Relaxed surfaces of Li2AuGe (F-43m)

Miller indices refer to the conventional cell with roughly a = 6.2 Å. A slab's termination, or an adsorbate's site, needn't be the most stable one. Unless it was free, the lattice is the bulk crystal's, which may come from another functional.

A (110) slab (7 Au, 7 Ge and 14 Li atoms), relaxed in r2SCAN+rVV10:
28
Lattice="4.349 0 0 0 6.1504 0 0 0 27.2669" pbc="T T F"
Li 2.174 1.704 7.05
Ge 2.174 4.526 7.02
Li 0 5.973 7.046
Au 0 3.258 7.385
Ge 0 1.488 9.235
Au 2.174 6.142 9.155
Li 2.174 3.081 9.315
Li 0 4.702 9.472
Li 2.174 1.495 11.434
Ge 2.174 4.616 11.443
Li 0 0.026 11.545
Au 0 3.031 11.471
Ge 0 1.537 13.633
Li 2.174 3.051 13.633
Li 0 4.567 13.633
Au 2.174 6.095 13.633
Li 0 0.026 15.722
Li 2.174 1.495 15.833
Au 0 3.031 15.796
Ge 2.174 4.616 15.824
Li 0 4.702 17.795
Ge 0 1.488 18.031
Li 2.174 3.081 17.952
Au 2.174 6.142 18.112
Au 0 3.258 19.882
Li 2.174 1.704 20.217
Ge 2.174 4.526 20.246
Li 0 5.973 20.22

A (110) slab with Ge4Li4 beyond the crystal's formula (8 Au, 12 Ge and 20 Li atoms), relaxed in r2SCAN+rVV10:
40
Lattice="6.1504 0 0 0 8.6979 0 0 0 22.9179" pbc="T T F"
Li 5.902 0 7.026
Li 1.672 2.132 7.037
Ge 3.073 4.349 7.008
Li 6.087 4.349 7.013
Li 1.672 6.566 7.037
Ge 4.529 2.241 7.093
Ge 4.529 6.457 7.093
Au 3.264 0 7.42
Au 0.023 2.247 9.193
Au 0.023 6.45 9.193
Ge 1.438 0 9.264
Ge 1.607 4.349 9.253
Li 4.527 4.349 9.261
Li 3.05 2.089 9.351
Li 3.05 6.609 9.351
Li 4.771 0 9.483
Li 0.019 4.349 11.325
Au 3.06 0 11.428
Li 1.493 2.174 11.459
Ge 4.64 2.174 11.459
Au 3.06 4.349 11.49
Li 1.493 6.523 11.459
Ge 4.64 6.523 11.459
Li 0.019 0 11.593
Li 4.771 4.349 13.435
Li 3.05 2.26 13.567
Li 3.05 6.438 13.567
Ge 1.607 0 13.665
Li 4.527 0 13.656
Au 0.023 2.101 13.725
Ge 1.438 4.349 13.654
Au 0.023 6.596 13.725
Au 3.264 4.349 15.498
Ge 4.529 2.108 15.825
Ge 4.529 6.59 15.825
Ge 3.073 0 15.91
Li 6.087 0 15.905
Li 1.672 2.217 15.881
Li 5.902 4.349 15.891
Li 1.672 6.481 15.881

A (110) slab with Li2 beyond the crystal's formula (10 Au, 10 Ge and 22 Li atoms), relaxed in r2SCAN+rVV10:
42
Lattice="6.1504 0 0 0 8.6979 0 0 0 27.2669" pbc="T T F"
Li 1.249 6.523 7.376
Ge 1.476 4.396 9.08
Ge 1.476 8.651 9.08
Li 4.761 0.006 9.212
Li 2.901 2.174 9.206
Li 4.761 4.343 9.212
Au 0.234 2.174 9.456
Li 2.985 6.523 9.527
Au 0.107 6.523 9.68
Au 3.045 0.005 11.346
Ge 4.575 2.174 11.306
Au 3.045 4.344 11.346
Li 0.048 0.022 11.438
Li 0.048 4.327 11.438
Li 1.606 2.174 11.575
Ge 4.565 6.523 11.563
Li 1.61 6.523 11.764
Li 3.151 2.174 13.502
Au 6.063 2.174 13.534
Ge 1.554 0 13.633
Li 4.562 0 13.633
Ge 1.554 4.349 13.633
Li 4.562 4.349 13.633
Au 6.063 6.523 13.732
Li 3.151 6.523 13.765
Li 1.61 2.174 15.503
Ge 4.565 2.174 15.704
Li 1.606 6.523 15.691
Li 0.048 4.371 15.829
Li 0.048 8.676 15.829
Au 3.045 4.354 15.921
Au 3.045 8.692 15.921
Ge 4.575 6.523 15.961
Au 0.107 2.174 17.587
Li 2.985 2.174 17.74
Au 0.234 6.523 17.81
Li 4.761 4.355 18.055
Li 2.901 6.523 18.061
Li 4.761 8.692 18.055
Ge 1.476 0.047 18.187
Ge 1.476 4.302 18.187
Li 1.249 2.174 19.891

A (110) slab with Ge4Li4 beyond the crystal's formula (5 Au, 9 Ge and 14 Li atoms), relaxed in r2SCAN+rVV10:
28
Lattice="4.349 0 0 0 6.1504 0 0 0 27.2669" pbc="T T F"
Li 2.174 1.58 6.668
Ge 0 2.973 7.136
Ge 2.174 4.55 7.055
Li 0 6.084 7.135
Au 2.174 0.052 9.115
Ge 0 1.558 9.327
Li 2.174 3.042 9.274
Li 0 4.625 9.315
Li 2.174 1.546 11.425
Ge 2.174 4.644 11.429
Li 0 0.007 11.512
Au 0 3.12 11.451
Au 2.174 0.025 13.633
Ge 0 1.586 13.633
Li 2.174 3.089 13.633
Li 0 4.618 13.633
Li 0 0.007 15.755
Li 2.174 1.546 15.842
Au 0 3.12 15.816
Ge 2.174 4.644 15.838
Ge 0 1.558 17.94
Li 2.174 3.042 17.993
Li 0 4.625 17.952
Au 2.174 0.052 18.152
Ge 0 2.973 20.13
Li 0 6.084 20.132
Ge 2.174 4.55 20.212
Li 2.174 1.58 20.599

A (110) slab with AuGe beyond the crystal's formula (10 Au, 10 Ge and 18 Li atoms), relaxed in r2SCAN+rVV10:
38
Lattice="6.1504 0 0 0 8.6979 0 0 0 22.9179" pbc="T T F"
Li 1.505 1.953 7.014
Li 1.505 6.745 7.014
Ge 4.571 2.151 7.066
Li 5.997 4.349 7.139
Ge 4.571 6.547 7.066
Au 3.326 0 7.387
Au 3.24 4.349 7.391
Ge 1.421 0 9.152
Au 6.118 2.244 9.244
Au 6.118 6.454 9.244
Li 3.037 2.123 9.298
Ge 1.527 4.349 9.278
Li 3.037 6.575 9.298
Li 4.803 0 9.36
Li 4.59 4.349 9.54
Au 2.972 0 11.338
Li 0.103 0 11.446
Li 1.505 2.174 11.459
Ge 4.644 2.174 11.459
Li 0.103 4.349 11.472
Li 1.505 6.523 11.459
Ge 4.644 6.523 11.459
Au 2.972 4.349 11.58
Li 4.59 0 13.378
Ge 1.527 0 13.639
Li 3.037 2.226 13.62
Li 4.803 4.349 13.558
Li 3.037 6.472 13.62
Au 6.118 2.105 13.673
Au 6.118 6.593 13.673
Ge 1.421 4.349 13.766
Au 3.24 0 15.527
Au 3.326 4.349 15.531
Li 5.997 0 15.779
Ge 4.571 2.198 15.852
Li 1.505 2.396 15.904
Li 1.505 6.302 15.904
Ge 4.571 6.5 15.852

A (110) slab with AuGe3 beyond the crystal's formula (10 Au, 12 Ge and 18 Li atoms), relaxed in r2SCAN+rVV10:
40
Lattice="6.1504 0 0 0 8.6979 0 0 0 22.9179" pbc="T T F"
Ge 5.688 4.349 6.381
Ge 4.601 2.157 7.042
Li 1.516 2.416 7.008
Li 1.516 6.282 7.008
Ge 4.601 6.541 7.042
Li 6.06 0 7.095
Au 3.182 0 7.298
Au 3.296 4.349 7.504
Ge 1.557 0 9.242
Ge 1.449 4.349 9.226
Au 0.011 2.093 9.287
Li 3.073 2.214 9.283
Li 3.073 6.484 9.283
Au 0.011 6.605 9.287
Li 4.857 4.349 9.414
Li 4.624 0 9.466
Li 0.102 0 11.424
Au 3.047 4.349 11.394
Au 3.047 0 11.524
Li 1.564 2.174 11.459
Ge 4.609 2.174 11.459
Li 0.102 4.349 11.494
Li 1.564 6.523 11.459
Ge 4.609 6.523 11.459
Li 4.857 0 13.504
Li 4.624 4.349 13.452
Li 3.073 2.135 13.634
Au 0.011 2.256 13.631
Au 0.011 6.442 13.631
Li 3.073 6.563 13.634
Ge 1.449 0 13.692
Ge 1.557 4.349 13.676
Au 3.296 0 15.414
Au 3.182 4.349 15.62
Li 6.06 4.349 15.823
Li 1.516 1.933 15.91
Ge 4.601 2.192 15.876
Ge 4.601 6.506 15.876
Li 1.516 6.765 15.91
Ge 5.688 0 16.537

A (110) slab with Li2 beyond the crystal's formula (6 Au, 6 Ge and 14 Li atoms), relaxed in r2SCAN+rVV10:
26
Lattice="4.349 0 0 0 6.1504 0 0 0 29.4413" pbc="T T F"
Li 2.174 1.305 7.32
Ge 0 1.513 8.967
Li 0 4.76 9.113
Li 2.174 2.978 9.481
Au 2.174 0.133 9.582
Li 0 0.075 11.336
Au 0 3.074 11.274
Ge 2.174 4.582 11.5
Li 2.174 1.634 11.7
Li 0 4.565 13.519
Ge 0 1.554 13.571
Au 2.174 6.111 13.693
Li 2.174 3.084 13.789
Li 0 0.009 15.652
Au 0 3.036 15.748
Li 2.174 1.49 15.923
Ge 2.174 4.629 15.871
Li 0 4.709 17.741
Ge 0 1.507 17.941
Li 2.174 3.15 18.106
Au 2.174 6.149 18.167
Au 0 3.209 19.859
Li 0 6.053 19.961
Li 2.174 1.685 20.328
Ge 2.174 4.588 20.474
Li 0 4.38 22.121
